Relaxed structures: Pm-3m PbTiO3(100) on F-43m YNiSb(100)

5 cells of PbTiO3(100) on 4 of YNiSb(100), with [02-1] along [01-1]; the film is strained by +1.6% and +1.6% in the plane and −0.7% along its normal. The learned potential PET-MAD placed the film on the substrate, for up to three pairs of terminations. DFT then relaxed up to 6 Å on each side of the interface, with the rest of the substrate held and the rest of the film rigid, and the same atoms of each slab alone.

The interface (28 Ni, 75 O, 25 Pb, 28 Sb, 25 Ti and 28 Y atoms), relaxed in r2SCAN+rVV10:
209
Lattice="0 8.9265 0 -8.9265 0 0 0 0 53.76" pbc="T T F"
Ni -6.694 0.003 6.639
Ni -2.23 4.466 6.639
Y -4.38 0.003 7.821
Y -0.087 0.003 7.821
Sb -6.697 2.225 7.773
Sb -2.235 2.242 7.776
Y -8.843 4.466 7.821
Y -4.55 4.467 7.821
Sb -6.698 6.705 7.776
Sb -2.234 6.688 7.773
Ni -4.463 2.234 9.392
Ni 0 2.235 9.391
Ni -4.463 6.698 9.391
Ni 0 6.698 9.392
Sb -4.457 -0.001 10.956
Sb -0.01 0.001 10.956
Y -6.695 2.225 10.953
Y -2.234 2.239 10.953
Sb -8.921 4.463 10.956
Sb -4.474 4.464 10.956
Y -6.697 6.702 10.953
Y -2.232 6.688 10.953
Ni -6.695 0 12.521
Ni -2.232 0 12.521
Ni -6.695 4.463 12.521
Ni -2.232 4.463 12.521
Y -4.463 0 14.099
Y 0 0 14.099
Sb -6.695 2.232 14.099
Sb -2.232 2.232 14.099
Y -4.463 4.463 14.099
Y 0 4.463 14.099
Sb -6.695 6.695 14.099
Sb -2.232 6.695 14.099
Ni -4.463 2.232 15.677
Ni 0 2.232 15.677
Ni -4.463 6.695 15.677
Ni 0 6.695 15.677
Sb -4.463 0 17.255
Sb 0 0 17.255
Y -6.695 2.232 17.255
Y -2.232 2.232 17.255
Sb -4.463 4.463 17.255
Sb 0 4.463 17.255
Y -6.695 6.695 17.255
Y -2.232 6.695 17.255
Ni -6.695 0 18.833
Ni -2.232 0 18.833
Ni -6.695 4.463 18.833
Ni -2.232 4.463 18.833
Y -4.463 0 20.411
Y 0 0 20.411
Sb -6.695 2.232 20.411
Sb -2.232 2.232 20.411
Y -4.463 4.463 20.411
Y 0 4.463 20.411
Sb -6.695 6.695 20.411
Sb -2.232 6.695 20.411
Ni -4.463 2.232 21.989
Ni 0 2.232 21.989
Ni -4.463 6.695 21.989
Ni 0 6.695 21.989
Y -6.706 2.232 23.535
Y -2.225 2.239 23.533
Y -6.695 6.704 23.496
Y -2.24 6.735 23.527
Sb -4.47 0.029 23.635
Sb -4.455 4.457 23.605
Sb -0.008 4.489 23.606
Sb -8.926 8.924 23.662
Ni -6.686 4.463 25.132
Ni -2.228 4.497 25.129
Ni -6.704 0.015 25.181
Ni -2.218 0.042 25.211
Sb -6.497 6.724 26.508
Sb -6.857 2.151 26.646
Sb -2.105 2.365 26.608
Sb -2.361 6.696 26.599
Y -4.552 4.291 26.921
Y -8.78 4.737 26.883
Y -4.381 0.278 26.968
Y -0.088 8.67 27.124
Ni -0.079 2.364 28.046
Ni -4.46 6.788 28.012
O -5.053 4.033 29.107
O -3.759 0.583 29.19
O -8.275 5.179 29.18
O -1.045 8.733 29.231
O -7.425 8.048 29.312
Ti -6.67 6.417 29.379
Ti -2.624 7.932 29.573
Ti -4.338 2.453 29.662
Ti -7.829 0.968 29.835
Ti -1.044 4.38 29.809
O -1.994 6.004 29.828
O -4.818 6.915 29.799
O -6.202 1.622 29.91
O -8.916 2.531 29.898
O -2.612 3.289 29.87
Pb -3.812 5.359 31.255
O -6.633 6.004 31.448
O -2.776 8.011 31.49
O -8.202 0.54 31.627
Pb -1.728 1.773 31.616
O -4.387 2.325 31.574
Pb -7.213 3.7 31.601
O -0.741 4.324 31.638
Pb -5.232 8.873 31.605
Pb -0.058 7.163 31.653
O -4.588 6.908 33.421
Ti -8.017 0.884 33.548
O -6.305 1.539 33.492
O -0.065 2.446 33.509
Ti -4.453 2.66 33.507
O -2.706 3.332 33.51
O -5.451 4.218 33.463
O -1.879 6.061 33.488
Ti -6.307 6.218 33.49
O -7.278 7.779 33.527
Ti -2.699 7.999 33.516
O -3.682 0.649 33.576
Ti -0.944 4.475 33.553
O -8.096 5.108 33.607
O -0.986 8.672 33.553
Pb -5.33 0.095 35.466
O -8.132 0.636 35.462
Pb -1.759 1.881 35.466
O -4.561 2.421 35.462
Pb -7.115 3.666 35.466
O -0.991 4.206 35.462
Pb -3.544 5.451 35.466
O -6.346 5.992 35.462
Pb -8.9 7.237 35.466
O -2.776 7.777 35.462
O -3.678 0.666 37.413
Ti -8.048 0.891 37.416
O -6.322 1.552 37.411
O -0.108 2.451 37.413
Ti -4.477 2.677 37.416
O -2.751 3.337 37.411
O -5.464 4.236 37.413
Ti -0.906 4.462 37.416
O -8.107 5.122 37.411
O -1.893 6.021 37.413
Ti -6.262 6.247 37.416
O -4.536 6.907 37.411
O -7.249 7.807 37.413
Ti -2.692 8.033 37.416
O -0.966 8.693 37.411
Pb -5.33 0.095 39.37
O -8.132 0.636 39.366
Pb -1.759 1.881 39.37
O -4.561 2.421 39.366
Pb -7.115 3.666 39.37
O -0.991 4.206 39.366
Pb -3.544 5.451 39.37
O -6.346 5.992 39.366
Pb -8.9 7.237 39.37
O -2.776 7.777 39.366
O -3.678 0.666 41.317
Ti -8.048 0.891 41.32
O -6.322 1.552 41.316
O -0.108 2.451 41.317
Ti -4.477 2.677 41.32
O -2.751 3.337 41.316
O -5.464 4.236 41.317
Ti -0.906 4.462 41.32
O -8.107 5.122 41.316
O -1.893 6.021 41.317
Ti -6.262 6.247 41.32
O -4.536 6.907 41.316
O -7.249 7.807 41.317
Ti -2.692 8.033 41.32
O -0.966 8.693 41.316
Pb -5.312 0.139 43.222
Pb -1.741 1.925 43.222
Pb -7.097 3.71 43.222
Pb -3.526 5.495 43.222
Pb -8.882 7.281 43.222
O -8.142 0.621 43.253
O -4.571 2.406 43.253
O -1.001 4.192 43.253
O -6.356 5.977 43.253
O -2.786 7.762 43.253
O -3.721 0.649 45.242
O -6.301 1.509 45.241
O -0.15 2.435 45.242
O -2.73 3.294 45.241
O -5.506 4.22 45.242
O -8.086 5.079 45.241
O -1.936 6.005 45.242
O -4.516 6.865 45.241
O -7.292 7.791 45.242
O -0.945 8.65 45.241
Ti -8.041 0.888 45.269
Ti -4.471 2.674 45.269
Ti -0.9 4.459 45.269
Ti -6.256 6.244 45.269
Ti -2.685 8.03 45.269
Pb -5.252 0.257 47.056
O -8.151 0.621 47.112
Pb -1.681 2.042 47.056
O -4.58 2.406 47.112
Pb -7.037 3.827 47.056
O -1.01 4.192 47.112
Pb -3.467 5.612 47.056
O -6.365 5.977 47.112
Pb -8.823 7.398 47.056
O -2.795 7.762 47.112

The strained slab of Pm-3m PbTiO3(100) alone (75 O, 25 Pb and 25 Ti atoms), relaxed in r2SCAN+rVV10:
125
Lattice="0 8.9265 0 -8.9265 0 0 0 0 30.72" pbc="T T F"
O -3.683 0.664 6.614
O -8.123 5.123 6.61
O -1.895 6.045 6.63
O -0.988 8.741 6.589
O -6.388 1.549 6.707
O -0.083 2.476 6.696
O -2.753 3.374 6.652
O -5.421 4.195 6.684
O -4.619 6.912 6.686
O -7.249 7.826 6.666
Ti -8.123 0.884 6.805
Ti -4.414 2.642 6.789
Ti -0.923 4.486 6.793
Ti -6.363 6.261 6.788
Ti -2.637 8.049 6.771
Pb -5.359 0.008 8.3
Pb -7.12 3.56 8.318
Pb -3.637 5.416 8.318
O -8.187 0.658 8.616
Pb -1.775 1.879 8.608
O -4.509 2.443 8.597
O -0.984 4.284 8.594
O -6.397 6.032 8.599
O -2.736 7.854 8.575
Pb -0.012 7.204 8.675
O -3.655 0.697 10.589
Ti -8.025 0.932 10.6
O -6.337 1.595 10.573
O -0.119 2.467 10.556
Ti -4.49 2.716 10.586
O -2.759 3.349 10.563
O -5.448 4.272 10.573
Ti -0.908 4.51 10.6
O -8.136 5.172 10.591
O -1.877 6.058 10.575
Ti -6.251 6.264 10.586
O -4.557 6.947 10.562
O -7.267 7.821 10.557
Ti -2.725 8.063 10.592
O -0.986 8.7 10.56
Pb -5.338 0.124 12.507
O -8.14 0.665 12.503
Pb -1.768 1.91 12.507
O -4.57 2.45 12.503
Pb -7.124 3.695 12.507
O -0.999 4.236 12.503
Pb -3.553 5.48 12.507
O -6.355 6.021 12.503
Pb -8.909 7.266 12.507
O -2.784 7.806 12.503
O -3.687 0.695 14.454
Ti -8.056 0.92 14.458
O -6.33 1.581 14.453
O -0.116 2.48 14.454
Ti -4.486 2.706 14.458
O -2.76 3.366 14.453
O -5.472 4.265 14.454
Ti -0.915 4.491 14.458
O -8.116 5.151 14.453
O -1.902 6.051 14.454
Ti -6.271 6.276 14.458
O -4.545 6.937 14.453
O -7.258 7.836 14.454
Ti -2.7 8.062 14.458
O -0.974 8.722 14.453
Pb -5.338 0.124 16.411
O -8.14 0.665 16.407
Pb -1.768 1.91 16.411
O -4.57 2.45 16.407
Pb -7.124 3.695 16.411
O -0.999 4.236 16.407
Pb -3.553 5.48 16.411
O -6.355 6.021 16.407
Pb -8.909 7.266 16.411
O -2.784 7.806 16.407
O -3.687 0.695 18.359
Ti -8.056 0.92 18.362
O -6.33 1.581 18.357
O -0.116 2.48 18.359
Ti -4.486 2.706 18.362
O -2.76 3.366 18.357
O -5.472 4.265 18.359
Ti -0.915 4.491 18.362
O -8.116 5.151 18.357
O -1.902 6.051 18.359
Ti -6.271 6.276 18.362
O -4.545 6.937 18.357
O -7.258 7.836 18.359
Ti -2.7 8.062 18.362
O -0.974 8.722 18.357
Pb -5.32 0.169 20.263
O -8.15 0.65 20.294
Pb -1.75 1.954 20.263
O -4.58 2.436 20.294
Pb -7.106 3.739 20.263
O -1.009 4.221 20.294
Pb -3.535 5.524 20.263
O -6.365 6.006 20.294
Pb -8.891 7.31 20.263
O -2.795 7.792 20.294
O -3.73 0.678 22.283
Ti -8.05 0.918 22.31
O -6.31 1.538 22.282
O -0.159 2.464 22.283
Ti -4.479 2.703 22.31
O -2.739 3.323 22.282
O -5.515 4.249 22.283
Ti -0.909 4.488 22.31
O -8.095 5.109 22.282
O -1.944 6.034 22.283
Ti -6.265 6.274 22.31
O -4.524 6.894 22.282
O -7.3 7.82 22.283
Ti -2.694 8.059 22.31
O -0.954 8.679 22.282
Pb -5.261 0.286 24.097
Pb -1.69 2.071 24.097
Pb -7.046 3.856 24.097
Pb -3.475 5.642 24.097
Pb -8.831 7.427 24.097
O -8.159 0.65 24.154
O -4.589 2.436 24.154
O -1.018 4.221 24.154
O -6.374 6.006 24.154
O -2.804 7.792 24.154

The interface (28 Ni, 75 O, 25 Pb, 28 Sb, 25 Ti and 28 Y atoms), relaxed in r2SCAN+rVV10:
209
Lattice="0 8.9265 0 -8.9265 0 0 0 0 53.76" pbc="T T F"
Ni -6.694 0.003 6.59
Ni -2.23 4.466 6.59
Sb -6.697 2.225 7.724
Sb -2.235 2.242 7.726
Sb -6.698 6.705 7.726
Sb -2.234 6.688 7.724
Y -4.38 0.003 7.771
Y -0.087 0.003 7.771
Y -8.843 4.466 7.771
Y -4.55 4.467 7.771
Ni -4.463 2.234 9.341
Ni 0 2.235 9.341
Ni -4.463 6.698 9.341
Ni 0 6.698 9.341
Sb -4.457 -0.001 10.906
Sb -0.01 0.001 10.906
Y -6.695 2.225 10.903
Y -2.234 2.239 10.903
Sb -8.921 4.463 10.906
Sb -4.474 4.464 10.906
Y -6.697 6.702 10.903
Y -2.232 6.688 10.903
Ni -6.695 0 12.471
Ni -2.232 0 12.471
Ni -6.695 4.463 12.471
Ni -2.232 4.463 12.471
Y -4.463 0 14.049
Y 0 0 14.049
Sb -6.695 2.232 14.049
Sb -2.232 2.232 14.049
Y -4.463 4.463 14.049
Y 0 4.463 14.049
Sb -6.695 6.695 14.049
Sb -2.232 6.695 14.049
Ni -4.463 2.232 15.627
Ni 0 2.232 15.627
Ni -4.463 6.695 15.627
Ni 0 6.695 15.627
Sb -4.463 0 17.205
Sb 0 0 17.205
Y -6.695 2.232 17.205
Y -2.232 2.232 17.205
Sb -4.463 4.463 17.205
Sb 0 4.463 17.205
Y -6.695 6.695 17.205
Y -2.232 6.695 17.205
Ni -6.695 0 18.783
Ni -2.232 0 18.783
Ni -6.695 4.463 18.783
Ni -2.232 4.463 18.783
Y -4.463 0 20.361
Y 0 0 20.361
Sb -6.695 2.232 20.361
Sb -2.232 2.232 20.361
Y -4.463 4.463 20.361
Y 0 4.463 20.361
Sb -6.695 6.695 20.361
Sb -2.232 6.695 20.361
Ni -4.463 2.232 21.939
Ni 0 2.232 21.939
Ni -4.463 6.695 21.939
Ni 0 6.695 21.939
Y -6.693 2.197 23.471
Y -2.226 2.188 23.494
Sb -4.457 4.454 23.475
Sb -0.002 4.472 23.468
Y -6.689 6.728 23.473
Y -2.237 6.74 23.498
Sb -4.465 0.005 23.654
Sb -8.922 8.922 23.651
Ni -6.686 4.453 24.971
Ni -2.231 4.466 25.02
Ni -6.695 8.926 25.167
Ni -2.228 0.002 25.282
Sb -6.683 2.196 26.54
Sb -6.715 6.72 26.539
Sb -2.04 2.282 26.605
Y -4.47 4.336 26.577
Y -8.897 4.591 26.553
Sb -2.411 6.655 26.616
Y -4.365 0.244 27.227
Y -0.084 8.679 27.175
Ni -4.733 6.515 28.038
Ni -8.635 2.448 28.109
O -3.997 0.737 29.5
O -0.29 8.284 29.498
Pb -1.707 1.867 29.701
O -7.596 2.754 29.693
Pb -5.325 3.287 29.671
O -5.53 6.253 29.711
O -2.095 4.527 29.818
Pb -2.911 6.884 29.779
Pb -6.832 8.682 29.807
Pb -8.747 5.133 29.853
O -5.727 1.775 31.431
Ti -4.115 0.755 31.502
O -6.554 4.413 31.539
Ti -5.816 6.138 31.517
O -7.441 7.219 31.48
Ti -0.519 8.059 31.523
O -2.139 0.025 31.625
O -8.354 0.85 31.616
Ti -7.729 2.575 31.628
O -3.139 2.683 31.629
O -0.368 3.579 31.644
O -1.056 6.255 31.599
O -4.831 8.043 31.641
Ti -2.393 4.352 31.657
O -3.896 5.432 31.715
O -3.914 0.912 33.538
O -7.416 2.676 33.549
O -0.294 8.05 33.537
Pb -1.606 1.634 33.591
Pb -5.143 3.445 33.576
O -2.06 4.498 33.588
Pb -8.712 5.305 33.58
O -5.695 6.282 33.566
Pb -3.374 7.041 33.587
Pb -6.898 8.748 33.585
O -2.126 0.023 35.492
Ti -4.137 0.822 35.495
O -8.367 0.881 35.49
O -5.696 1.809 35.492
Ti -7.707 2.607 35.495
O -3.011 2.667 35.49
O -0.34 3.594 35.492
Ti -2.351 4.393 35.495
O -6.582 4.452 35.49
O -3.911 5.379 35.492
Ti -5.922 6.178 35.495
O -1.226 6.237 35.49
O -7.482 7.165 35.492
O -4.797 8.023 35.49
Ti -0.566 7.963 35.495
O -3.881 0.906 37.445
Pb -1.555 1.675 37.449
O -7.452 2.691 37.445
Pb -5.126 3.46 37.449
O -2.096 4.477 37.445
Pb -8.697 5.245 37.449
O -5.666 6.262 37.445
Pb -3.341 7.03 37.449
O -0.311 8.047 37.445
Pb -6.911 8.816 37.449
O -2.126 0.023 39.396
Ti -4.137 0.822 39.4
O -8.367 0.881 39.395
O -5.696 1.809 39.396
Ti -7.707 2.607 39.4
O -3.011 2.667 39.395
O -0.34 3.594 39.396
Ti -2.351 4.393 39.4
O -6.582 4.452 39.395
O -3.911 5.379 39.396
Ti -5.922 6.178 39.4
O -1.226 6.237 39.395
O -7.482 7.165 39.396
O -4.797 8.023 39.395
Ti -0.566 7.963 39.4
O -3.881 0.906 41.349
O -7.452 2.691 41.349
O -2.096 4.477 41.349
O -5.666 6.262 41.349
O -0.311 8.047 41.349
Pb -1.555 1.675 41.353
Pb -5.126 3.46 41.353
Pb -8.697 5.245 41.353
Pb -3.341 7.03 41.353
Pb -6.911 8.816 41.353
O -2.118 0.014 43.277
Ti -4.143 0.818 43.258
O -8.362 0.889 43.278
O -5.688 1.8 43.277
Ti -7.714 2.603 43.258
O -3.006 2.674 43.278
O -0.332 3.585 43.277
Ti -2.358 4.389 43.258
O -6.577 4.459 43.278
O -3.903 5.37 43.277
Ti -5.928 6.174 43.258
O -1.221 6.245 43.278
O -7.473 7.156 43.277
O -4.792 8.03 43.278
Ti -0.573 7.959 43.258
O -3.896 0.898 45.246
O -7.466 2.683 45.246
O -2.11 4.468 45.246
O -5.681 6.253 45.246
O -0.325 8.039 45.246
Pb -1.514 1.693 45.394
Pb -5.084 3.479 45.394
Pb -8.655 5.264 45.394
Pb -3.299 7.049 45.394
Pb -6.87 8.835 45.394
Ti -4.13 0.823 47.055
Ti -7.7 2.608 47.055
Ti -2.345 4.394 47.055
Ti -5.915 6.179 47.055
Ti -0.559 7.964 47.055
O -8.367 0.904 47.19
O -5.682 1.781 47.19
O -3.011 2.689 47.19
O -0.326 3.566 47.19
O -6.582 4.474 47.19
O -3.897 5.351 47.19
O -1.226 6.26 47.19
O -7.468 7.137 47.19
O -4.796 8.045 47.19
O -2.112 8.922 47.19

The strained slab of Pm-3m PbTiO3(100) alone (75 O, 25 Pb and 25 Ti atoms), relaxed in r2SCAN+rVV10:
125
Lattice="0 8.9265 0 -8.9265 0 0 0 0 30.72" pbc="T T F"
O -3.845 0.863 6.615
O -7.442 2.71 6.616
O -2.09 4.499 6.616
O -5.63 6.213 6.615
O -0.32 8.117 6.616
Pb -1.708 1.559 6.663
Pb -5.304 3.442 6.673
Pb -8.87 5.166 6.669
Pb -3.499 6.949 6.67
Pb -7.099 8.802 6.672
Ti -4.14 0.81 8.449
O -2.108 0.062 8.509
O -8.317 0.862 8.494
O -5.682 1.837 8.47
Ti -7.705 2.611 8.467
O -2.977 2.632 8.48
O -0.327 3.638 8.484
O -6.537 4.422 8.494
Ti -2.356 4.372 8.458
O -3.892 5.41 8.502
Ti -5.924 6.181 8.454
O -1.183 6.216 8.481
O -7.47 7.204 8.456
O -4.76 7.982 8.486
Ti -0.566 7.953 8.467
O -3.871 0.906 10.475
Pb -1.612 1.661 10.502
O -7.433 2.692 10.474
Pb -5.171 3.452 10.505
O -2.076 4.475 10.475
Pb -8.748 5.236 10.51
O -5.656 6.265 10.474
Pb -3.393 7.018 10.5
O -0.285 8.045 10.474
Pb -6.955 8.809 10.512
O -2.124 0.019 12.407
Ti -4.135 0.818 12.41
O -8.366 0.877 12.405
O -5.695 1.804 12.407
Ti -7.706 2.603 12.41
O -3.01 2.662 12.405
O -0.339 3.59 12.407
O -6.581 4.448 12.405
Ti -2.35 4.388 12.41
O -3.91 5.375 12.407
Ti -5.921 6.174 12.41
O -1.225 6.233 12.405
O -7.48 7.16 12.407
O -4.795 8.018 12.405
Ti -0.565 7.959 12.41
O -3.88 0.902 14.36
Pb -1.554 1.67 14.364
O -7.45 2.687 14.36
Pb -5.125 3.456 14.364
O -2.094 4.472 14.36
Pb -8.695 5.241 14.364
O -5.665 6.258 14.36
Pb -3.339 7.026 14.364
O -0.309 8.043 14.36
Pb -6.91 8.812 14.364
O -2.124 0.019 16.311
Ti -4.135 0.818 16.314
O -8.366 0.877 16.309
O -5.695 1.804 16.311
Ti -7.706 2.603 16.314
O -3.01 2.662 16.309
O -0.339 3.59 16.311
O -6.581 4.448 16.309
Ti -2.35 4.388 16.314
O -3.91 5.375 16.311
Ti -5.921 6.174 16.314
O -1.225 6.233 16.309
O -7.48 7.16 16.311
O -4.795 8.018 16.309
Ti -0.565 7.959 16.314
O -3.88 0.902 18.264
Pb -1.554 1.67 18.268
O -7.45 2.687 18.264
Pb -5.125 3.456 18.268
O -2.094 4.472 18.264
Pb -8.695 5.241 18.268
O -5.665 6.258 18.264
Pb -3.339 7.026 18.268
O -0.309 8.043 18.264
Pb -6.91 8.812 18.268
O -2.116 0.01 20.191
Ti -4.142 0.814 20.173
O -8.361 0.884 20.193
O -5.687 1.795 20.191
Ti -7.712 2.599 20.173
O -3.005 2.67 20.193
O -0.331 3.581 20.191
Ti -2.356 4.385 20.173
O -6.575 4.455 20.193
O -3.901 5.366 20.191
Ti -5.927 6.17 20.173
O -1.22 6.24 20.193
O -7.472 7.151 20.191
O -4.79 8.025 20.193
Ti -0.571 7.955 20.173
O -3.894 0.893 22.161
O -7.465 2.679 22.161
O -2.109 4.464 22.161
O -5.679 6.249 22.161
O -0.324 8.034 22.161
Pb -1.512 1.689 22.309
Pb -5.083 3.474 22.309
Pb -8.654 5.26 22.309
Pb -3.298 7.045 22.309
Pb -6.868 8.83 22.309
Ti -4.128 0.819 23.97
Ti -7.699 2.604 23.97
Ti -2.343 4.389 23.97
Ti -5.914 6.175 23.97
Ti -0.558 7.96 23.97
O -8.366 0.899 24.105
O -5.681 1.777 24.105
O -3.01 2.685 24.105
O -0.325 3.562 24.105
O -6.58 4.47 24.105
O -3.896 5.347 24.105
O -1.224 6.255 24.105
O -7.466 7.133 24.105
O -4.795 8.041 24.105
O -2.11 8.918 24.105
